Relaxed surfaces of SrAl2O4 (C2)

Miller indices refer to the conventional cell with roughly a = 9.0 Å, b = 5.1 Å, c = 8.5 Å, beta = 93.6°. A slab's termination, or an adsorbate's site, needn't be the most stable one. Unless it was free, the lattice is the bulk crystal's, which may come from another functional.

A (001) slab (8 Al, 16 O and 4 Sr atoms), relaxed in r2SCAN+rVV10 with the first 13 atoms held:
28
Lattice="5.048 0 0 -2.524 4.471 0 0 0 30.8666" pbc="T T F"
Al 2.352 1.524 12.067
O 4.089 1.559 12.292
O 1.646 0 12.544
O 1.565 2.912 12.795
Al -0.172 2.947 13.021
Sr 2.52 4.464 14.58
O -0.575 2.843 14.718
O 1.288 1.453 16.149
Al 0.12 2.755 16.323
O 1.013 4.213 16.768
Al 2.644 1.2 17.213
O -1.236 2.502 17.388
O 1.949 1.112 18.818
O 1.275 1.78 7.705
Al 0.285 3.023 8.244
O 3.471 0.051 8.695
Al 2.61 1.558 8.775
O -1.29 2.867 8.825
O 1.877 1.713 10.385
Sr -2.463 4.382 10.53
Sr 2.523 3.967 18.945
Al 2.353 1.004 20.517
O 4.093 1.027 20.732
O -0.881 3.949 21.004
O 1.548 2.375 21.273
Al -0.204 2.409 21.56
Sr 2.511 3.964 22.887
O -0.634 2.277 23.224

A (10-1) slab (32 Al, 64 O and 16 Sr atoms), relaxed in r2SCAN+rVV10 with the first 44 atoms held:
112
Lattice="10.096 0 0 0 11.9323 0 0 0 28.0628" pbc="T T F"
O 1.565 7.852 12.147
O 6.613 7.852 12.147
Al 4.876 8.036 12.282
Al 9.924 8.036 12.282
Sr 2.52 10.212 12.308
Sr 7.568 10.212 12.308
O 3.812 0.421 12.383
O 8.86 0.421 12.383
O 1.288 2.04 12.515
O 6.336 2.04 12.515
Sr 5.044 4.181 12.589
Sr 10.092 4.181 12.589
Al 2.352 6.357 12.616
Al 7.4 6.357 12.616
O 4.089 6.541 12.75
O 9.137 6.541 12.75
Al 0.12 0.996 13.313
Al 5.168 0.996 13.313
O 4.473 9.165 13.554
O 9.521 9.165 13.554
O 1.646 5.618 14.031
O 6.694 5.618 14.031
O 1.013 11.584 14.031
O 6.061 11.584 14.031
O 4.473 2.071 14.509
O 9.521 2.071 14.509
Al 0.12 10.239 14.75
Al 5.168 10.239 14.75
O 4.089 4.695 15.313
O 9.137 4.695 15.313
Al 2.352 4.879 15.447
Al 7.4 4.879 15.447
Sr 5.044 7.055 15.474
Sr 10.092 7.055 15.474
O 1.288 9.196 15.548
O 6.336 9.196 15.548
O 3.812 10.814 15.68
O 8.86 10.814 15.68
Sr 2.52 1.024 15.755
Sr 7.568 1.024 15.755
Al 4.876 3.199 15.781
Al 9.924 3.199 15.781
O 1.565 3.383 15.916
O 6.613 3.383 15.916
O 8.051 0.773 8.073
O 3.614 10.004 8.274
O 5.695 6.89 8.411
O 9.29 10.091 8.641
Al 5.404 5.32 8.887
Sr 3.261 7.738 8.92
O 6.603 9.998 8.904
Al 7.932 11.182 8.914
Sr 5.904 1.499 8.951
Sr 10.003 1.853 9.025
O 6.457 3.964 8.991
O 1.152 4.146 9.067
O 0.769 7.415 9.077
Sr 7.694 7.845 9.132
O 3.764 5.185 9.266
Al 2.756 11.226 9.328
Al 4.981 10.132 9.455
Al 0.516 5.748 9.61
Al 0.284 9.131 9.598
O 8.917 5.492 9.721
O 4.398 11.754 9.816
O 1.938 0.776 9.95
Al 2.594 4.219 10.074
O 1.704 10.003 10.055
Al 7.726 4.319 10.18
O 7.277 0.1 10.45
O 8.457 2.82 10.769
O 4.498 8.93 10.756
O 9.225 8.754 10.884
O 3.434 3.01 10.98
O 1.707 5.393 11.173
O 6.859 5.178 11.412
Al 2.673 1.489 11.476
Al 7.696 1.397 11.58
Al 2.648 9.838 16.483
Al 7.721 9.746 16.587
O 1.811 6.057 16.651
O 6.755 5.843 16.889
O 8.482 8.226 17.083
O 4.177 2.481 17.178
O 9.546 2.305 17.307
O 3.409 8.415 17.294
O 2.229 11.135 17.613
Al 2.678 6.917 17.883
O 6.752 1.233 18.008
Al 7.642 7.016 17.989
O 6.986 10.459 18.113
O 9.446 11.413 18.247
O 3.869 5.743 18.341
Al 5.332 2.104 18.465
Al 5.564 5.488 18.453
Al 10.029 1.104 18.608
Al 7.804 0.009 18.735
O 8.812 6.05 18.797
Sr 2.646 3.39 18.931
O 5.817 3.821 18.986
O 6.2 7.089 18.996
Sr 4.955 9.382 19.038
Al 2.884 0.053 19.149
Sr 8.309 3.498 19.142
O 1.409 7.272 19.072
Sr 0.856 9.737 19.112
O 1.555 1.237 19.159
Al 0.356 5.915 19.176
O 4.242 1.145 19.422
O 0.647 4.346 19.652
O 8.662 1.231 19.789
O 3.003 10.463 19.99

A (001) slab (8 Al, 16 O and 4 Sr atoms), relaxed in r2SCAN+rVV10 with the first 13 atoms held:
28
Lattice="5.048 0 0 -2.524 4.471 0 0 0 30.7378" pbc="T T F"
O 1.949 1.628 11.938
Sr -0.004 0.007 12.077
Al 2.352 1.524 13.636
O 4.089 1.559 13.861
O 1.646 0 14.113
O 1.565 2.912 14.364
Al -0.172 2.947 14.589
Sr 2.52 4.464 16.149
O -0.575 2.843 16.287
O 1.288 1.453 17.717
Al 0.12 2.755 17.892
O 1.013 4.213 18.337
Al 2.644 1.2 18.782
O -0.279 3.691 7.677
Sr 0.071 0.094 7.995
O 1.138 1.866 9.309
Al 0.071 3.276 9.311
O 3.486 0.182 10.041
O -1.447 3.078 10.192
Al 2.561 1.664 10.301
O -1.23 2.497 18.958
O 1.921 1.162 20.384
Sr 2.543 3.924 20.533
Al 2.38 0.985 22.076
O 4.109 1.051 22.219
O -0.794 3.895 22.44
Al -0.051 2.413 22.681
O 1.616 2.326 22.855

A (100) slab (12 Al, 24 O and 6 Sr atoms), relaxed in r2SCAN+rVV10 with the first 14 atoms held:
42
Lattice="5.048 0 0 0 8.4643 0 0 0 27.4231" pbc="T T F"
O 1.565 0.074 12.221
Al 4.876 0.296 12.173
O 4.473 1.997 12.173
Al 0.12 3.605 12.163
O 3.812 4.682 12.35
O 1.288 3.509 13.473
O 4.089 8.118 13.602
Al 2.644 4.587 13.66
O 1.949 6.195 13.65
Al 2.352 7.896 13.651
Sr 5.044 2.033 15.026
O 1.646 0 15.143
O 3.537 4.232 15.143
Sr 5.044 6.432 15.26
O 2.19 1.749 7.175
O 4.091 8.043 7.718
Al 2.548 0.218 7.783
Al 2.521 3.282 7.792
O 1.319 4.442 7.91
O 3.789 3.344 8.939
O 1.578 8.125 9.089
Al 0.151 4.37 9.193
Al 4.93 7.648 9.171
O 4.743 5.98 9.616
O 4.168 8.315 10.633
Sr 2.534 1.82 10.736
O 1.02 3.832 10.662
Sr 2.523 6.188 10.739
Al 2.34 0.554 16.637
O 1.996 2.277 16.636
Al 2.678 3.899 16.636
O 4.055 0.212 16.681
O 1.351 5.018 16.827
O 3.878 3.782 17.918
O 1.493 0.009 18.082
Al 0.235 4.784 18.216
Al 4.8 8.216 18.236
O 4.642 6.441 18.313
Sr 2.462 2.231 19.308
Sr 2.447 6.55 19.332
O 1.271 4.386 19.546
O 3.955 0.364 19.602

A (001) slab (12 Al, 24 O and 6 Sr atoms), relaxed in r2SCAN+rVV10 with the first 18 atoms held:
42
Lattice="5.048 0 0 -2.524 4.471 0 0 0 39.3152" pbc="T T F"
Sr 2.52 4.464 14.58
O -0.575 2.843 14.718
O 1.288 1.453 16.149
Al 0.12 2.755 16.323
O 1.013 4.213 16.768
Al 2.644 1.2 17.213
O -1.236 2.502 17.388
O 1.949 1.112 18.818
Sr 2.52 3.962 18.957
Al 2.352 1.008 20.516
O 4.089 1.043 20.741
O -0.878 3.955 20.993
O 1.565 2.396 21.244
Al -0.172 2.431 21.469
Sr 2.52 3.948 23.028
O -0.575 2.327 23.167
O 1.288 0.937 24.597
Al 0.12 2.239 24.772
O 1.254 1.806 7.708
Al 0.268 3.049 8.256
O 3.444 0.077 8.72
Al 2.587 1.587 8.781
O -1.313 2.894 8.817
O 1.843 1.768 10.387
Sr -2.461 4.405 10.528
Al 2.349 1.551 12.057
O 4.093 1.594 12.236
O 1.683 0.011 12.534
O 1.583 2.913 12.851
Al -0.159 2.95 13.022
O 1.013 3.698 25.218
Al 2.643 0.685 25.664
O 3.81 1.988 25.833
O 1.948 0.596 27.27
Sr 2.524 3.457 27.395
Al 2.358 0.505 28.968
O 4.1 0.536 29.165
O -0.872 3.457 29.479
O 1.555 1.887 29.708
Al -0.196 1.907 30.007
Sr 2.51 3.472 31.338
O -0.617 1.736 31.671

A (001) slab (12 Al, 24 O and 6 Sr atoms), relaxed in r2SCAN+rVV10 with the first 17 atoms held:
42
Lattice="5.048 0 0 -2.524 4.471 0 0 0 39.1864" pbc="T T F"
Al -0.172 2.947 14.589
Sr 2.52 4.464 16.149
O -0.575 2.843 16.287
O 1.288 1.453 17.717
Al 0.12 2.755 17.892
O 1.013 4.213 18.337
Al 2.644 1.2 18.782
O -1.236 2.502 18.957
O 1.949 1.112 20.387
Sr 2.52 3.962 20.525
Al 2.352 1.008 22.085
O 4.089 1.043 22.31
O -0.878 3.955 22.561
O 1.565 2.396 22.813
Al -0.172 2.431 23.038
Sr 2.52 3.948 24.597
O -0.575 2.327 24.735
O -0.226 3.768 7.673
Sr 0.035 0.062 8.003
Al 0.025 3.284 9.306
O 1.032 1.835 9.355
O 3.398 0.173 10.109
O -1.549 3.092 10.08
Al 2.489 1.671 10.311
O 1.927 1.766 11.965
Sr 2.504 4.444 12.051
Al 2.35 1.539 13.642
O 4.094 1.564 13.838
O -0.863 4.463 14.071
O 1.57 2.9 14.423
O 1.304 0.94 26.141
Al 0.128 2.232 26.338
O 1.008 3.69 26.808
Al 2.639 0.684 27.233
O 3.826 1.97 27.406
O 1.901 0.666 28.829
Sr 2.538 3.402 28.975
Al 2.371 0.464 30.518
O 4.1 0.526 30.657
O -0.795 3.367 30.864
Al -0.057 1.885 31.121
O 1.607 1.791 31.319

A (110) slab (12 Al, 24 O and 6 Sr atoms), relaxed in r2SCAN+rVV10 with the first 14 atoms held:
42
Lattice="5.1343 0 0 -0.4492 8.4524 0 0 0 27.3428" pbc="T T F"
Sr 4.693 6.417 12.109
O 1.38 8.203 12.094
Sr -0.004 2.035 12.225
O 2.787 4.837 12.469
O 2.758 2.146 13.132
Al 2.651 0.437 13.483
O 3.876 8.409 13.603
Al 2.34 3.734 13.742
O 0.632 3.548 14.113
O 0.01 6.204 14.602
O 1.767 0.168 14.971
Al -0.278 7.892 14.953
O 3.171 4.134 15.249
Al 4.88 4.58 15.202
O 4.033 0.022 7.775
Sr 2.872 6.235 7.904
O 0.062 5.259 8.044
Sr 2.598 1.967 8.107
O 0.157 2.366 8.656
Al 5.055 0.629 9.023
Al -0.212 4.015 9.2
O 1.548 0.099 9.279
O 3.151 3.876 9.556
O 2.669 6.422 10.332
O 4.117 0.571 10.536
Al 2.184 8.088 10.543
O 0.564 4.302 10.803
Al 2.264 4.767 10.788
Sr 2.24 6.33 16.285
Sr 1.91 2.275 16.494
O 4.1 7.871 16.524
O 0.304 4.536 16.906
O 4.305 2.033 17.246
Al 4.795 0.486 17.919
O 2.727 4.198 18.011
Al 4.311 3.569 18.061
O 1.366 0.71 18.249
Al 1.281 4.797 18.686
O 1.418 6.493 18.74
Al 1.884 8.067 19.097
O 3.494 8.436 19.327
O 0.146 3.814 19.45

A (11-2) slab (16 Al, 32 O and 8 Sr atoms), relaxed in r2SCAN+rVV10 with the first 23 atoms held:
56
Lattice="5.1343 0 0 -0.2782 12.0117 0 0 0 27.3944" pbc="T T F"
O 4.325 1.019 11.67
Al -0.141 6.82 12.093
Sr 4.864 10.579 12.109
Sr 2.649 4.552 12.302
O 1.767 2.163 12.448
O 3.285 6.965 12.482
Al 2.398 8.465 12.469
O 0.277 5.291 12.839
O 0.689 8.195 12.828
Al 0.171 1.653 12.968
O 2.958 9.766 13.51
O 4.482 2.899 13.884
O 0.46 0.246 13.964
Al 0.169 4.383 14.329
O 1.843 4.144 14.762
Sr 2.661 1.692 15.201
Al 2.511 9.945 15.185
Sr 0.167 7.677 15.394
O 4.419 5.288 15.54
O 0.803 10.09 15.574
Al -0.084 11.59 15.561
O 2.929 8.416 15.931
O 3.342 11.32 15.92
O 4.119 8.207 7.979
O 1.083 4.868 8.267
Al 4.748 9.653 8.477
O 1.294 9.864 8.606
Sr 2.103 7.265 8.739
O 3.914 11.027 9.174
Al 2.113 3.839 9.3
Sr 0.068 1.355 9.399
O 2.757 2.173 9.561
Al -0.038 5.077 9.668
O 3.365 4.949 9.77
Al 2.332 10.533 9.816
O 0.722 3.642 10.407
O 0.389 6.6 10.443
O 1.534 11.858 10.694
O 2.713 9.243 10.922
Al 2.648 1.327 11.178
Al 2.826 4.777 16.128
O 0.95 0.648 16.723
O 2.899 3.263 17.002
O 2.122 6.087 17.152
Al 2.833 7.658 17.508
O 4.499 7.917 18.039
Sr 2.654 11.168 18.239
Al 0.41 0.889 18.368
Al 0.326 9.243 18.463
O 3.898 1.205 18.633
O 1.955 8.781 18.563
Al 3.013 2.713 18.678
O 0.086 10.94 18.737
Sr 0.633 4.604 18.875
O 1.379 2.121 19.088
O 3.57 4.113 19.494

A (112) slab (16 Al, 32 O and 8 Sr atoms), relaxed in r2SCAN+rVV10 with the first 24 atoms held:
56
Lattice="5.1343 0 0 -0.6203 12.3773 0 0 0 27.0555" pbc="T T F"
Al 2.169 7.939 11.342
O 0.461 7.544 11.471
O 1.672 2.165 11.563
Al -0.002 2.588 11.82
Al 2.653 0.843 12.146
Sr 2.478 4.607 12.068
Sr 4.522 10.988 12.097
O 4.248 1.342 12.676
O 3 7.151 12.687
O 0.106 4.041 12.786
Al 4.709 7.498 12.971
O 1.209 12.256 13.354
O -0.161 9.068 13.701
O 0.134 6.407 14.229
Al 4.822 4.726 14.342
O 3.114 4.332 14.472
O 3.705 11.33 14.564
Al 2.03 11.753 14.82
Sr -0.004 1.395 15.068
Sr 2.04 7.775 15.098
Al -0.449 10.007 15.147
O 0.518 3.938 15.687
O 1.146 10.507 15.676
O 2.758 0.829 15.786
O 1.488 4.245 8.184
O 0.512 0.703 8.416
O 3.086 10.669 8.506
Al 4.549 11.521 8.717
O 4.032 5.505 8.794
Sr 2.474 1.923 8.971
Al 2.326 5.625 9.047
Al 0.102 4.373 9.329
Sr -0.366 7.91 9.261
O 2.368 7.408 9.563
O 0.395 10.439 9.693
Al 2.117 10.693 9.953
O 4.409 3.106 10.268
O 1.21 5.252 10.368
O 2.421 12.247 10.72
O 2.692 9.591 11.214
Al 2.239 4.29 16.01
O 3.719 9.152 16.32
O 2.628 5.901 16.722
O 2.809 3.096 17.245
Al 2.452 1.397 17.395
O 0.868 8.013 17.514
O 0.755 0.979 17.652
Al 4.447 8.664 17.836
Sr 1.969 10.15 18.014
Sr 4.478 4.694 18.202
Al 1.97 6.756 18.182
Al 4.309 12.144 18.306
O 3.297 0.215 18.46
O -0.494 10.456 18.477
O 3.239 7.868 18.738
O 1.261 5.531 19.101

A (31-1) slab (20 Al, 40 O and 10 Sr atoms), relaxed in r2SCAN+rVV10 with the first 25 atoms held:
70
Lattice="8.7935 0 0 4.1844 8.7111 0 0 0 27.572" pbc="T T F"
Al 2.78 5.733 11.587
Al 5.744 4.884 11.858
O 6.387 3.259 11.979
Sr 8.894 3.223 12.404
Al 6.093 1.685 12.679
Al 3.196 0.774 12.968
O 11.23 6.321 13.208
O 7.781 7.811 13.269
O 5.717 5.732 13.407
Sr 4.291 7.988 13.407
O 4.58 1.674 13.561
O 7.476 1.455 13.719
O 1.719 1.215 13.798
O 8.523 5.211 13.878
Al 7.227 6.358 14.076
Al 10.191 5.509 14.347
O 2.04 3.885 14.469
Sr 4.547 3.849 14.893
Al 1.746 2.31 15.168
Al 7.643 1.4 15.457
O 6.883 6.946 15.697
O 12.227 8.436 15.758
O 10.164 6.357 15.896
Sr 8.738 8.613 15.897
O 9.027 2.299 16.05
O 8.888 8.147 6.984
Al 7.507 7.975 7.949
Al 9.892 7.101 8.048
O 10.729 5.559 8.187
O 5.702 4.698 8.644
O 6.105 8.63 8.625
Sr 4.242 6.503 8.736
O 8.201 6.624 8.824
O 10.966 8.218 8.867
O 8.442 3.845 9.18
Al 10.111 4.248 9.269
Al 7.259 5.065 9.3
O 2.272 2.759 9.368
Sr 4.707 2.736 9.798
Al 1.747 1.164 9.951
Al 7.491 0.084 10.374
O 8.919 1.085 10.641
O 10.135 5.064 10.908
O 6.899 5.738 10.903
O 12.262 7.237 10.984
O 3 0.826 11.194
Sr 8.784 7.237 11.206
O 6.093 0.609 11.309
O 4.104 4.619 11.314
O 3.106 1.939 16.228
O 6.171 1.726 16.333
O 4.143 5.814 16.428
Al 11.671 6.991 16.527
O 6.389 4.407 16.8
Al 5.834 6.049 16.799
Sr 8.874 4.451 17.417
Al 6.195 2.875 17.703
Al 3.085 2.345 17.964
Sr 8.833 0.839 18.245
O 11.45 7.542 18.188
O 2.079 3.692 18.314
O 5.824 6.783 18.431
O 4.664 2.827 18.515
O 7.626 2.714 18.635
O 2.515 0.796 18.687
O 8.682 7.336 18.7
Al 7.082 7.87 18.761
Sr 3.776 5.076 19.294
Al 10.26 7.126 19.353
O 10.883 6.185 20.553

A (021) slab (40 Al, 80 O and 20 Sr atoms), relaxed in r2SCAN+rVV10 with the first 48 atoms held:
140
Lattice="9.664 0 0 2.3446 16.3178 0 0 0 27.6226" pbc="T T F"
O 9.496 1.634 11.618
O 8.063 4.182 11.624
O 5.837 9.792 11.618
O 4.404 12.341 11.624
Sr 4.228 7.355 11.879
Sr 10.232 15.514 11.879
O 3.982 2.069 12.226
Al 8.086 2.522 12.164
O 9.986 10.228 12.226
Al 4.426 10.681 12.164
O 2.239 4.312 12.313
O 8.243 12.471 12.313
Al 7.672 5.677 12.437
Al 4.012 13.836 12.437
O 9.219 6.485 12.537
O 5.559 14.644 12.537
O 1.922 7.92 12.667
O 7.926 16.079 12.667
Sr 1.778 0.805 13.044
Sr 7.783 8.964 13.044
O 4.261 5.592 13.71
Al 10.405 7.113 13.662
O 10.265 13.751 13.71
Al 6.745 15.272 13.662
O 7.844 2.375 13.893
Al 2.712 4.801 13.917
O 4.184 10.534 13.893
Al 8.716 12.96 13.917
O 7.007 5.417 14.037
O 5.574 7.966 14.043
O 3.348 13.576 14.037
O 11.579 16.125 14.043
Sr 5.399 2.98 14.297
Sr 1.739 11.139 14.297
O 1.493 5.853 14.645
Al 5.597 6.306 14.583
O 7.497 14.012 14.645
Al 11.601 14.465 14.583
O 9.414 8.096 14.731
O 5.754 16.255 14.731
Al 8.842 1.302 14.856
Al 5.183 9.461 14.856
O 0.725 2.11 14.955
O 6.73 10.269 14.955
O 3.093 3.545 15.086
O 9.097 11.704 15.086
Sr 8.953 4.589 15.463
Sr 5.294 12.748 15.463
O 6.608 1.798 8.142
O 2.948 9.958 8.143
Sr 3.05 0.602 8.561
Sr 9.054 8.762 8.563
Sr 7.547 3.818 8.817
O 5.946 5.716 8.757
Sr 3.887 11.979 8.814
O 2.286 13.876 8.752
O 0.605 0.369 9.128
O 6.609 8.528 9.129
Al 4.338 5.702 9.225
O 8.573 6.498 9.202
Al 10.343 13.861 9.225
O 4.913 14.656 9.199
O 9.771 3.384 9.297
O 6.111 11.543 9.297
Al 6.518 0.664 9.36
Al 2.859 8.824 9.361
O 3.578 7.203 9.499
O 9.581 15.361 9.498
Al 6.944 6.899 9.648
Al 3.284 15.057 9.645
O 4.891 0.287 9.972
Al 0.556 1.888 10.013
O 3.708 4.369 10.015
O 1.232 8.445 9.972
Al 6.561 10.048 10.013
O 9.715 12.527 10.015
O 2.272 1.976 10.38
O 8.276 10.136 10.38
Sr 10.297 5.433 10.477
Sr 6.638 13.591 10.478
O 6.822 1.587 11.139
O 3.163 9.745 11.141
Al 3.095 3.25 11.205
Al 9.1 11.41 11.206
O 6.615 6.673 11.411
O 2.955 14.828 11.407
Al 5.155 0.991 11.538
Al 1.495 9.15 11.538
O 5.507 1.018 15.915
Al 1.94 2.742 16.066
O 1.74 9.608 16.072
Al 7.933 10.908 16.073
Al 3.9 0.389 16.299
O 5.382 6.039 16.343
Al 9.977 8.622 16.276
O 11.341 14.348 16.301
Sr 9.012 14.966 16.328
O 8.201 1.046 16.525
O 6.705 3.445 16.606
O 4.505 9.366 16.586
Sr 2.692 6.187 16.734
O 3.227 12.024 16.692
O 2.736 1.483 17.039
Al 6.65 1.757 17.035
O 8.726 9.638 16.994
Al 3.008 10.316 17.006
O 1.186 3.975 17.069
O 7.029 11.976 17.099
O 7.963 5.885 17.349
Al 6.449 4.994 17.365
O 10.373 7.342 17.412
O 6.549 15.318 17.396
Sr 6.865 8.153 17.634
Al 2.504 13.415 17.555
Sr 0.53 0.683 18.149
O 3.693 14.634 18.169
O 5.938 1.138 18.543
Al 9.19 6.516 18.538
O 10.927 12.797 18.64
O 2.841 9.862 18.694
Al 4.43 9.22 18.764
Al 6.676 11.686 18.818
Al 5.344 14.626 18.78
Al 1.306 4.101 18.871
O 5.737 4.801 18.95
O 8.791 14.665 18.876
Al 7.559 15.889 18.867
O 2.991 4.878 18.998
O 4.516 7.49 18.996
O 5.882 10.099 19.008
Al 9.32 13.058 19.096
Al 4.411 5.803 19.216
Sr 9.89 9.706 19.238
O 8.472 7.882 19.312
O 5.805 13.083 19.304
Sr 3.764 2.292 19.354
O 1.443 2.466 19.425
O 9.874 5.251 19.44
O 8.366 11.705 19.51
O 6.044 16.001 19.739
